Relaxed structures from a DFT study of these cases:
- a 2-atom Rh cluster on α-cristobalite SiO2(101) with 4.9 Si-CH3 per nm²
- a single Rh adatom on α-cristobalite SiO2(101) with 4.9 Si-CH3 per nm²
- a 3-atom Rh cluster on α-cristobalite SiO2(101) with 4.9 Si-CH3 per nm²
- a 4-atom Rh cluster on α-cristobalite SiO2(101) with 4.9 Si-CH3 per nm²
- a 5-atom Rh cluster on α-cristobalite SiO2(101) with 4.9 Si-CH3 per nm²
- a 6-atom Rh cluster on α-cristobalite SiO2(101) with 4.9 Si-CH3 per nm²

They can include metastable forms and reference structures, such as a clean host or a free molecule. Learned potentials proposed many of the starting structures, and made any amorphous part.

A slab (C8H32O56Rh6Si32, net moment 8 μB), relaxed in r2SCAN+rVV10 with the first 40 atoms held:
134
Lattice="12.8567 0 0 -2.0524 12.6918 0 0 0 27.8" pbc="T T F"
H 7.08 2.814 2
H 3.353 5.987 2
H -0.375 9.16 2
H 8.755 12.333 2
H 1.73 0.184 2.474
H 10.859 3.357 2.474
H 7.132 6.53 2.474
H 3.405 9.703 2.474
O 5.86 1.102 3.332
O 2.133 4.275 3.332
O 11.262 7.448 3.332
O 7.535 10.621 3.332
Si 6.589 2.542 3.355
Si 2.862 5.715 3.355
Si -0.866 8.888 3.355
Si 8.264 12.061 3.355
Si 2.254 0.294 3.843
O 9.266 0.518 3.774
Si 11.383 3.467 3.843
O 5.539 3.691 3.774
Si 7.656 6.64 3.843
O 1.812 6.864 3.774
Si 3.929 9.813 3.843
O 10.942 10.037 3.774
O 0 2.816 3.898
O 9.129 5.989 3.898
O 5.402 9.162 3.898
O 1.675 12.335 3.898
Si 5.232 0.017 4.345
O 2.383 1.84 4.29
Si 1.505 3.19 4.345
O 11.512 5.013 4.29
Si 10.634 6.363 4.345
O 7.785 8.186 4.29
Si 6.907 9.536 4.345
O 4.058 11.359 4.29
O 7.806 2.577 4.414
O 4.078 5.75 4.414
O 0.351 8.923 4.414
O 9.48 12.096 4.414
Si 9.102 1.72 4.845
Si 5.376 4.893 4.843
Si 1.648 8.068 4.841
Si 10.777 11.237 4.845
O 10.409 2.672 4.865
O 6.681 5.847 4.865
O 2.956 9.016 4.867
O -0.775 12.191 4.866
O 5.284 0.688 5.818
O 1.558 3.773 5.846
O 10.677 6.977 5.846
O 6.938 10.155 5.836
O 8.891 1.128 6.328
O 5.168 4.303 6.326
O 1.429 7.494 6.334
O 10.577 10.628 6.327
O 2.015 11.6 7.239
Si 4.762 0.368 7.309
Si 1.032 3.551 7.352
O 9.453 5.279 7.418
Si 10.18 6.713 7.358
Si 6.461 9.9 7.354
O 0.24 2.153 7.476
O 5.765 8.45 7.451
O 0.034 4.771 7.693
O 11.009 0.586 7.811
Si 9.546 1.269 7.798
O 3.695 1.481 7.801
O 7.308 3.781 7.792
Si 5.832 4.434 7.791
O 3.594 6.985 7.764
Si 2.126 7.641 7.779
O 9.145 7.87 7.803
O -0.122 10.155 7.798
Si -1.598 10.8 7.782
O 5.402 11.035 7.788
O 9.706 2.815 8.247
O -1.472 12.352 8.197
O 5.965 5.977 8.262
O 2.246 9.183 8.265
Si 1.367 10.56 8.308
O 5.977 0.403 8.378
Si 12.481 0.963 8.388
O 2.264 3.589 8.4
Si 8.784 4.149 8.372
O 11.421 6.78 8.413
Si 5.064 7.323 8.382
O 7.728 9.998 8.356
O 8.582 0.515 8.85
O 4.883 3.644 8.828
Si 3.556 2.711 8.863
Si -0.146 5.887 8.859
O 1.2 6.833 8.854
Si 8.976 9.092 8.86
O 10.332 10.008 8.858
Si 5.224 12.244 8.861
C 1.387 11.381 9.967
H 2.035 12.257 10.008
C 8.649 4.704 10.123
C 4.873 7.845 10.14
C 12.368 1.344 10.189
H 7.847 5.439 10.211
H 4.097 8.613 10.218
H 0.364 11.737 10.206
H 11.506 1.979 10.407
H -0.405 3.942 10.372
C -0.342 5.026 10.485
H 9.562 5.167 10.502
H 0.404 1.829 10.585
C 3.347 2.161 10.607
H 7.906 7.71 10.56
H 5.784 8.248 10.582
C 8.65 8.509 10.575
C 5.002 11.617 10.575
H 12.232 0.405 10.733
H 2.566 1.411 10.729
H 4.549 6.995 10.747
Rh -1.333 8.538 10.673
H 4.168 10.92 10.654
H 8.401 3.862 10.773
H 1.788 10.669 10.756
Rh 1.17 8.087 10.861
H 5.906 11.097 10.901
H 4.279 1.74 10.991
H 11.567 5.319 10.997
H 0.538 5.224 11.14
H 9.528 8.085 11.121
H 3.094 3.022 11.232
H 8.269 9.325 11.193
H 4.823 12.439 11.273
Rh 0.223 10.278 11.78
Rh -0.482 6.7 12.251
Rh -1.349 8.891 13.206
Rh 1.061 8.434 13.349

A slab (C8H32O56Rh6Si32, net moment 2 μB), relaxed in r2SCAN+rVV10 with the first 40 atoms held:
134
Lattice="12.8567 0 0 -2.0524 12.6918 0 0 0 27.8" pbc="T T F"
H 7.08 2.814 2
H 3.353 5.987 2
H -0.375 9.16 2
H 8.755 12.333 2
H 1.73 0.184 2.474
H 10.859 3.357 2.474
H 7.132 6.53 2.474
H 3.405 9.703 2.474
O 5.86 1.102 3.332
O 2.133 4.275 3.332
O 11.262 7.448 3.332
O 7.535 10.621 3.332
Si 6.589 2.542 3.355
Si 2.862 5.715 3.355
Si -0.866 8.888 3.355
Si 8.264 12.061 3.355
Si 2.254 0.294 3.843
O 9.266 0.518 3.774
Si 11.383 3.467 3.843
O 5.539 3.691 3.774
Si 7.656 6.64 3.843
O 1.812 6.864 3.774
Si 3.929 9.813 3.843
O 10.942 10.037 3.774
O 0 2.816 3.898
O 9.129 5.989 3.898
O 5.402 9.162 3.898
O 1.675 12.335 3.898
Si 5.232 0.017 4.345
O 2.383 1.84 4.29
Si 1.505 3.19 4.345
O 11.512 5.013 4.29
Si 10.634 6.363 4.345
O 7.785 8.186 4.29
Si 6.907 9.536 4.345
O 4.058 11.359 4.29
O 7.806 2.577 4.414
O 4.078 5.75 4.414
O 0.351 8.923 4.414
O 9.48 12.096 4.414
Si 9.101 1.72 4.839
Si 5.379 4.894 4.845
Si 1.648 8.065 4.842
Si 10.778 11.237 4.843
O 10.407 2.672 4.866
O 6.68 5.853 4.864
O 2.954 9.018 4.865
O -0.775 12.192 4.869
O 5.303 0.681 5.818
O 10.682 6.998 5.823
O 6.955 10.169 5.832
O 1.478 3.779 5.859
O 8.876 1.109 6.311
O 5.211 4.304 6.334
O 1.437 7.474 6.327
O 10.61 10.614 6.332
O 2.023 11.583 7.22
Si 4.795 0.343 7.309
Si 1.071 3.57 7.418
Si 10.302 6.729 7.362
O 5.888 8.4 7.443
Si 6.516 9.876 7.353
O 9.665 5.263 7.517
O 0.354 2.13 7.588
O 3.677 6.999 7.65
O 11.066 0.569 7.679
O 7.429 3.848 7.733
Si 2.186 7.603 7.749
Si 9.592 1.23 7.751
O 3.736 1.446 7.813
Si 5.921 4.42 7.782
O 9.194 7.829 7.797
Si -1.574 10.782 7.785
O 5.432 10.963 7.834
O 0.057 4.717 7.922
O -0.099 10.103 7.865
O 9.767 2.764 8.218
O 2.3 9.157 8.212
O -1.454 12.315 8.229
O 2.41 3.632 8.329
O 5.999 5.952 8.299
O 11.627 6.952 8.277
O 7.802 9.999 8.338
Si 1.431 10.524 8.293
O 6.024 0.35 8.364
Si 12.488 0.932 8.392
Si 8.899 4.125 8.384
Si 5.109 7.306 8.351
O 8.656 0.454 8.817
Si 3.641 2.708 8.843
O 5.027 3.558 8.811
Si 8.999 9.037 8.849
O 1.359 6.761 8.854
O 10.38 9.939 8.87
Si 5.277 12.213 8.864
Si -0.108 5.932 9.03
Rh -0.833 8.703 9.963
C 1.466 11.287 9.976
C 4.871 7.861 10.104
H 2.085 12.179 10.068
C 12.18 1.204 10.181
C 8.765 4.58 10.162
H 11.555 2.083 10.344
H 8.02 5.365 10.312
H 3.851 8.229 10.259
H 0.438 11.572 10.277
H 5.545 8.672 10.388
H 9.726 4.948 10.546
C 8.63 8.363 10.528
H 11.645 0.329 10.562
C 3.41 2.157 10.583
H 0.915 3.532 10.633
H 7.595 8.015 10.591
C 5.066 11.648 10.603
H 2.556 1.489 10.702
H 9.218 7.407 10.683
H 1.908 10.521 10.688
H 4.27 10.909 10.703
H 0.232 1.326 10.768
H 8.463 3.714 10.756
H 5.029 7.03 10.795
H 4.305 1.633 10.928
H 5.995 11.196 10.961
Rh 0.997 7.546 11.071
H 3.254 3.018 11.235
Rh -0.6 5.76 11.174
H 8.785 9.1 11.325
H 4.835 12.489 11.259
C 0.458 4.056 11.472
Rh 0.422 9.912 11.694
Rh 10.743 7.832 11.794
H -0.302 3.403 11.927
H 1.227 4.273 12.221
Rh -0.177 8.05 13.119

A slab (C8H32O56Rh6Si32, net moment 6 μB), relaxed in PBEsol with the first 40 atoms held:
134
Lattice="12.8567 0 0 -2.0524 12.6918 0 0 0 27.8" pbc="T T F"
H 7.08 2.814 2
H 3.353 5.987 2
H -0.375 9.16 2
H 8.755 12.333 2
H 1.73 0.184 2.474
H 10.859 3.357 2.474
H 7.132 6.53 2.474
H 3.405 9.703 2.474
O 5.86 1.102 3.332
O 2.133 4.275 3.332
O 11.262 7.448 3.332
O 7.535 10.621 3.332
Si 6.589 2.542 3.355
Si 2.862 5.715 3.355
Si -0.866 8.888 3.355
Si 8.264 12.061 3.355
Si 2.254 0.294 3.843
O 9.266 0.518 3.774
Si 11.383 3.467 3.843
O 5.539 3.691 3.774
Si 7.656 6.64 3.843
O 1.812 6.864 3.774
Si 3.929 9.813 3.843
O 10.942 10.037 3.774
O 0 2.816 3.898
O 9.129 5.989 3.898
O 5.402 9.162 3.898
O 1.675 12.335 3.898
Si 5.232 0.017 4.345
O 2.383 1.84 4.29
Si 1.505 3.19 4.345
O 11.512 5.013 4.29
Si 10.634 6.363 4.345
O 7.785 8.186 4.29
Si 6.907 9.536 4.345
O 4.058 11.359 4.29
O 7.806 2.577 4.414
O 4.078 5.75 4.414
O 0.351 8.923 4.414
O 9.48 12.096 4.414
Si 9.105 1.719 4.857
O 10.415 2.674 4.881
Si 5.379 4.891 4.855
O 6.686 5.849 4.882
Si 1.651 8.067 4.854
O 2.962 9.018 4.883
Si 10.78 11.238 4.854
O -0.769 12.194 4.882
O 5.279 0.662 5.839
O 1.558 3.776 5.857
O 10.665 6.983 5.852
O 6.943 10.143 5.852
O 5.167 4.3 6.345
O 10.572 10.634 6.344
O 8.892 1.135 6.351
O 1.44 7.493 6.36
Si 4.765 0.35 7.345
O 2.008 11.581 7.31
Si 1.04 3.538 7.373
O 9.422 5.258 7.395
Si 10.162 6.694 7.365
Si 6.457 9.879 7.376
O 0.246 2.135 7.475
O 5.732 8.434 7.454
O 0.038 4.752 7.748
O 11.01 0.576 7.846
Si 9.547 1.273 7.83
O 3.697 1.474 7.828
O 7.303 3.747 7.834
Si 5.833 4.426 7.819
O 3.585 6.954 7.838
Si 2.127 7.641 7.817
O 9.127 7.848 7.84
O -0.134 10.134 7.83
Si -1.606 10.803 7.808
O 5.403 11.028 7.811
O -1.459 12.353 8.247
O 9.717 2.819 8.303
O 5.984 5.971 8.298
O 2.253 9.179 8.329
O 5.979 0.4 8.422
Si 12.485 0.968 8.425
O 2.266 3.578 8.437
Si 8.778 4.153 8.406
O 11.4 6.742 8.422
Si 5.069 7.316 8.431
O 7.707 9.958 8.41
Si 1.344 10.548 8.386
O 8.588 0.513 8.892
Si 3.561 2.697 8.905
O 4.884 3.647 8.872
Si -0.174 5.868 8.918
O 1.177 6.842 8.905
Si 8.977 9.063 8.918
O 10.301 10.034 8.887
Si 5.231 12.231 8.901
C 8.669 4.761 10.148
C 1.318 11.362 10.054
H 2.009 12.218 10.124
C 12.381 1.392 10.218
C 4.941 7.84 10.195
H 0.29 11.772 10.227
H 7.727 5.318 10.277
H 4.128 8.574 10.319
H 11.566 2.107 10.405
H 9.493 5.442 10.418
H 0.462 1.816 10.609
H -0.171 3.964 10.55
C -0.368 5.047 10.572
H 7.988 7.633 10.607
H 5.871 8.291 10.572
C 5.014 11.618 10.625
C 3.364 2.153 10.656
Rh 0.725 8.106 10.68
C 8.648 8.516 10.654
H 4.152 10.942 10.722
H 12.166 0.474 10.789
H 2.565 1.411 10.792
H 4.7 6.971 10.827
Rh 11.082 8.558 10.791
H 8.665 3.921 10.859
H 11.444 5.177 10.95
H 1.676 10.648 10.895
H 5.914 11.072 10.947
H 4.302 1.714 11.029
H 8.12 9.315 11.199
H 3.134 3.028 11.284
H 0.39 5.468 11.314
H 4.867 12.461 11.318
H 9.457 8.136 11.422
Rh 0.08 10.227 11.74
Rh -0.75 6.802 12.226
Rh 1.042 8.407 13.151
Rh -1.374 8.937 13.261

A slab (C8H32O56Rh6Si32, net moment 6 μB), relaxed in rev-vdW-DF2 with the first 40 atoms held:
134
Lattice="12.8567 0 0 -2.0524 12.6918 0 0 0 27.8" pbc="T T F"
H 7.08 2.814 2
H 3.353 5.987 2
H -0.375 9.16 2
H 8.755 12.333 2
H 1.73 0.184 2.474
H 10.859 3.357 2.474
H 7.132 6.53 2.474
H 3.405 9.703 2.474
O 5.86 1.102 3.332
O 2.133 4.275 3.332
O 11.262 7.448 3.332
O 7.535 10.621 3.332
Si 6.589 2.542 3.355
Si 2.862 5.715 3.355
Si -0.866 8.888 3.355
Si 8.264 12.061 3.355
Si 2.254 0.294 3.843
O 9.266 0.518 3.774
Si 11.383 3.467 3.843
O 5.539 3.691 3.774
Si 7.656 6.64 3.843
O 1.812 6.864 3.774
Si 3.929 9.813 3.843
O 10.942 10.037 3.774
O 0 2.816 3.898
O 9.129 5.989 3.898
O 5.402 9.162 3.898
O 1.675 12.335 3.898
Si 5.232 0.017 4.345
O 2.383 1.84 4.29
Si 1.505 3.19 4.345
O 11.512 5.013 4.29
Si 10.634 6.363 4.345
O 7.785 8.186 4.29
Si 6.907 9.536 4.345
O 4.058 11.359 4.29
O 7.806 2.577 4.414
O 4.078 5.75 4.414
O 0.351 8.923 4.414
O 9.48 12.096 4.414
Si 9.103 1.717 4.861
O 10.417 2.673 4.891
Si 5.377 4.889 4.862
O 6.688 5.848 4.891
Si 1.648 8.062 4.866
O 2.963 9.015 4.893
Si 10.779 11.234 4.862
O -0.768 12.194 4.892
O 5.286 0.702 5.827
O 10.663 6.998 5.849
O 1.575 3.77 5.858
O 6.937 10.157 5.851
O 8.88 1.118 6.351
O 5.155 4.295 6.355
O 1.422 7.484 6.374
O 10.57 10.616 6.351
O 1.969 11.626 7.245
Si 4.736 0.396 7.322
Si 1.021 3.586 7.368
O 9.394 5.293 7.406
Si 10.132 6.735 7.36
O 5.677 8.46 7.439
Si 6.411 9.906 7.366
O 0.197 2.197 7.524
O 0.047 4.854 7.65
Si 9.541 1.274 7.828
O 3.662 1.522 7.803
O 7.291 3.749 7.849
Si 5.821 4.439 7.832
Si 2.096 7.652 7.843
O 9.087 7.9 7.801
Si -1.611 10.805 7.818
O 5.357 11.067 7.785
O 11.002 0.563 7.853
O 3.546 6.931 7.88
O -0.138 10.127 7.867
O -1.447 12.373 8.212
O 9.731 2.832 8.268
O 5.978 5.994 8.291
O 2.276 9.208 8.286
Si 1.363 10.572 8.338
O 5.934 0.429 8.426
Si 12.477 0.973 8.437
Si 8.777 4.157 8.405
O 11.354 6.8 8.439
Si 5.042 7.33 8.433
O 7.65 9.996 8.425
O 2.235 3.635 8.451
O 8.559 0.544 8.895
Si 3.527 2.733 8.906
O 4.863 3.672 8.893
Si -0.21 5.904 8.876
Si 8.936 9.104 8.897
O 10.282 10.051 8.905
Si 5.196 12.261 8.895
O 1.111 6.921 8.957
C 1.425 11.383 10.012
H 2.053 12.284 10.024
H 11.827 4.018 10.193
C 8.681 4.716 10.169
C 4.925 7.89 10.196
C 12.371 1.319 10.256
H 7.845 5.42 10.291
H 4.044 8.539 10.323
H 0.394 11.713 10.3
C -0.461 4.93 10.43
H 11.451 1.866 10.505
H 9.598 5.215 10.513
H 5.808 8.451 10.529
H 0.367 1.895 10.639
C 3.306 2.154 10.649
H 7.872 7.727 10.623
C 8.648 8.509 10.629
C 5.004 11.628 10.621
H 4.201 10.885 10.717
H 12.345 0.356 10.793
H 2.516 1.399 10.752
H 8.494 3.853 10.826
H 1.927 10.681 10.769
H 0.499 4.637 10.88
H 4.792 7.028 10.867
H 5.944 11.158 10.947
H 4.242 1.725 11.037
Rh 0.813 7.939 11
Rh 11.255 8.766 11.079
H 11.804 5.509 11.176
H 9.499 7.981 11.179
H 3.043 3.01 11.288
H 8.294 9.33 11.27
H 4.788 12.457 11.313
Rh 0.435 10.294 11.855
Rh -0.803 6.999 12.676
Rh 1.199 8.472 13.41
Rh -1.162 9.319 13.496
